Relaxed structures from a DFT study of the 180° domain wall on (11-20) in wurtzite Al0.750Mg0.125Ti0.125N

They can include metastable forms and reference structures, such as a clean host or a free molecule. Learned potentials proposed many of the starting structures, and made any amorphous part.

The alloy with the wall at one place (90 Al, 15 Mg, 120 N and 15 Ti atoms), relaxed in r2SCAN+rVV10:
240
Lattice="9.9793 0 0 0 10.968 0 -0.0354 2.7494 23.8246" pbc="T T T"
N 0.355 10.211 0.725
Ti 4.777 3.048 0.818
N 7.731 3.016 0.834
N 2.83 3.056 0.841
N 0.281 4.83 0.807
Al 7.253 4.79 0.842
N 5.321 4.911 0.84
N 7.848 8.385 0.847
N 2.812 8.475 0.815
Al 9.822 8.484 0.834
Al 2.263 10.297 0.818
Mg 7.293 10.37 0.816
Al 9.71 3.02 0.855
Al 2.192 4.831 0.884
Al 4.717 8.543 0.852
N 5.237 10.25 0.944
N 0.352 7.479 2.283
N 2.78 0.312 2.367
Mg 9.81 0.305 2.388
Al 2.201 2.109 2.414
N 5.296 2.073 2.428
Al 7.224 2.127 2.425
N 0.357 2.279 2.412
N 2.806 5.745 2.416
N 7.822 5.681 2.413
Al 9.761 5.727 2.398
Al 4.681 5.752 2.394
N 5.307 7.538 2.399
Ti 7.245 7.531 2.416
Al 2.223 7.591 2.374
Al 4.689 11.206 2.378
N 7.746 0.367 2.531
N 5.322 4.795 3.906
Al 4.687 8.538 3.943
N 2.835 8.565 3.858
N 2.811 3.023 3.97
Al 4.689 2.983 3.977
N 7.805 3.029 3.991
Al 9.73 3.028 3.993
Al 2.206 4.808 3.982
Al 7.241 4.801 4.003
N 0.307 4.864 4.011
N 7.7 8.448 3.992
Mg 9.835 8.48 4.011
N 5.311 10.341 3.999
Al 2.199 10.368 3.969
Ti 7.278 10.365 3.992
N 0.357 10.394 4.102
Al 2.216 2.102 5.546
N 5.316 2.123 5.528
Ti 4.751 5.701 5.542
N 5.324 7.583 5.507
N 2.86 11.326 5.456
Al 4.694 11.304 5.511
N 0.312 2.131 5.578
Al 7.216 2.147 5.559
N 2.877 5.588 5.571
N 7.754 5.728 5.559
Al 9.7 5.75 5.602
Mg 2.219 7.581 5.567
Al 7.287 7.552 5.597
N 7.791 11.309 5.607
Al 9.754 11.259 5.582
N 0.199 7.496 5.722
Al 4.685 2.994 7.089
N 7.808 3.026 7.11
Al 9.709 3.003 7.144
N 5.347 4.761 7.06
Al 7.246 4.823 7.146
Mg 2.213 10.353 7.119
N 5.325 10.403 7.096
Al 7.274 10.35 7.134
N 2.792 2.995 7.156
N 0.278 4.806 7.16
Al 2.185 4.807 7.179
Ti 4.766 8.513 7.171
N 7.724 8.516 7.16
Al 9.684 8.502 7.162
N 0.155 10.329 7.174
N 2.948 8.443 7.296
N 5.343 2.096 8.607
N 0.284 2.086 8.718
Al 7.244 2.169 8.688
N 2.654 5.741 8.737
Mg 4.693 5.767 8.733
N 7.78 5.785 8.696
Al 9.719 5.767 8.718
Al 7.239 7.583 8.729
Al 9.71 11.249 8.713
Ti 4.743 11.295 8.743
N 7.754 11.284 8.706
Al 2.187 2.144 8.755
N 0.281 7.6 8.755
Al 2.189 7.552 8.763
N 5.361 7.726 8.792
N 2.868 11.333 8.847
N 7.815 3.097 10.174
N 2.637 3.042 10.321
Mg 4.681 3.025 10.327
Al 9.696 3.024 10.295
Al 2.142 4.831 10.284
N 0.244 4.862 10.317
Al 7.26 4.857 10.288
N 7.83 8.437 10.324
N 2.785 8.501 10.338
Al 4.673 8.525 10.329
Al 9.748 8.493 10.315
N 0.307 10.32 10.262
Al 2.208 10.333 10.324
Ti 7.261 10.316 10.317
N 5.38 4.932 10.438
N 5.282 10.339 10.393
N 7.884 11.182 11.757
N 0.254 2.111 11.912
Al 2.176 2.102 11.879
Mg 7.248 2.129 11.87
Al 9.691 5.75 11.886
N 2.779 5.77 11.875
Ti 4.728 5.801 11.898
N 7.786 5.758 11.898
N 0.312 7.545 11.877
Al 7.22 7.548 11.881
Al 2.195 7.601 11.905
N 5.31 7.669 11.902
N 2.744 11.237 11.879
Al 9.752 11.231 11.863
N 5.203 2.005 12.01
Al 4.635 11.223 12.007
N 0.262 10.226 13.333
N 2.817 3.056 13.416
Al 2.2 4.82 13.438
N 0.29 4.854 13.439
N 7.811 8.349 13.444
Al 9.744 8.485 13.406
Al 2.168 10.327 13.449
Ti 4.78 3.008 13.479
Al 9.643 3.06 13.474
Al 7.249 4.841 13.453
N 5.3 4.907 13.51
N 2.77 8.496 13.451
Al 4.68 8.585 13.453
N 5.228 10.317 13.505
Mg 7.338 10.337 13.493
N 7.72 3.104 13.562
N 2.373 11.315 14.958
Al 2.81 2.086 15.103
N 9.761 2.243 15.123
Al 0.42 5.743 15.121
N 7.304 5.748 15.143
N 2.341 5.763 15.069
Al 2.839 7.55 15.088
N 4.839 7.565 15.06
Ti 7.884 7.555 15.116
N 9.815 7.558 15.123
Mg 0.304 11.282 15.103
Al 5.398 11.282 15.091
N 4.809 2.103 15.166
Al 7.893 2.151 15.176
Al 5.37 5.776 15.169
N 7.297 11.355 15.253
N 2.273 3.109 16.548
Al 0.41 3.05 16.642
N 2.287 8.35 16.649
Mg 2.766 10.339 16.634
Al 5.41 3.059 16.679
N 7.295 3.084 16.718
Al 2.88 4.841 16.653
N 4.798 4.85 16.674
Al 7.92 4.844 16.718
N 9.797 4.888 16.67
Al 0.422 8.494 16.726
Ti 5.322 8.499 16.677
N 7.289 8.529 16.743
N 4.882 10.339 16.67
Al 7.913 10.384 16.69
N 9.759 10.239 16.814
N 9.804 2.106 18.235
N 4.911 2.176 18.247
Al 2.845 7.534 18.218
N 4.754 7.503 18.166
Mg 2.807 2.153 18.266
Al 7.905 2.183 18.263
Al 0.408 5.724 18.27
N 2.319 5.725 18.268
Al 5.385 5.721 18.259
N 7.283 5.782 18.254
Al 7.93 7.551 18.296
N 9.819 7.557 18.285
Al 0.434 11.26 18.25
Ti 5.288 11.313 18.28
N 7.289 11.295 18.281
N 2.267 11.195 18.373
N 9.734 4.79 19.725
Al 0.4 3.04 19.824
N 7.296 3.039 19.826
Al 2.905 4.83 19.847
Al 7.886 4.846 19.828
N 4.829 4.866 19.85
Al 0.385 8.5 19.844
N 2.331 8.497 19.819
Mg 5.346 8.488 19.845
Ti 7.875 10.337 19.846
Al 5.393 3.037 19.869
N 7.419 8.494 19.856
Al 2.858 10.371 19.86
N 4.782 10.431 19.881
N 9.788 10.351 19.873
N 2.256 3.114 19.962
N 4.736 13.041 21.309
Mg 0.351 5.721 21.427
N 2.424 5.771 21.442
Al 5.412 5.763 21.43
N 7.324 5.789 21.418
Al 7.957 7.554 21.428
N 9.818 7.704 21.436
Al 0.416 11.3 21.432
Al 5.323 11.321 21.444
N 7.271 11.307 21.424
Al 2.873 13.107 21.418
N 9.797 13.069 21.394
Al 7.905 13.179 21.417
Ti 2.862 7.581 21.469
N 4.77 7.553 21.548
N 2.296 11.237 21.474
N 7.358 3.082 22.89
Al 0.365 3.02 22.996
N 2.339 3.037 23.003
Mg 5.311 2.996 23.007
Al 2.857 4.812 22.997
Al 7.905 4.797 22.982
N 4.789 4.957 22.997
Al 0.37 8.517 22.996
Al 5.364 8.549 22.998
N 7.309 8.462 22.996
Al 2.896 10.346 23.006
N 4.854 10.339 23.002
Ti 7.845 10.305 22.994
N 9.764 10.315 22.956
N 9.798 4.786 23.122
N 2.309 8.55 23.069
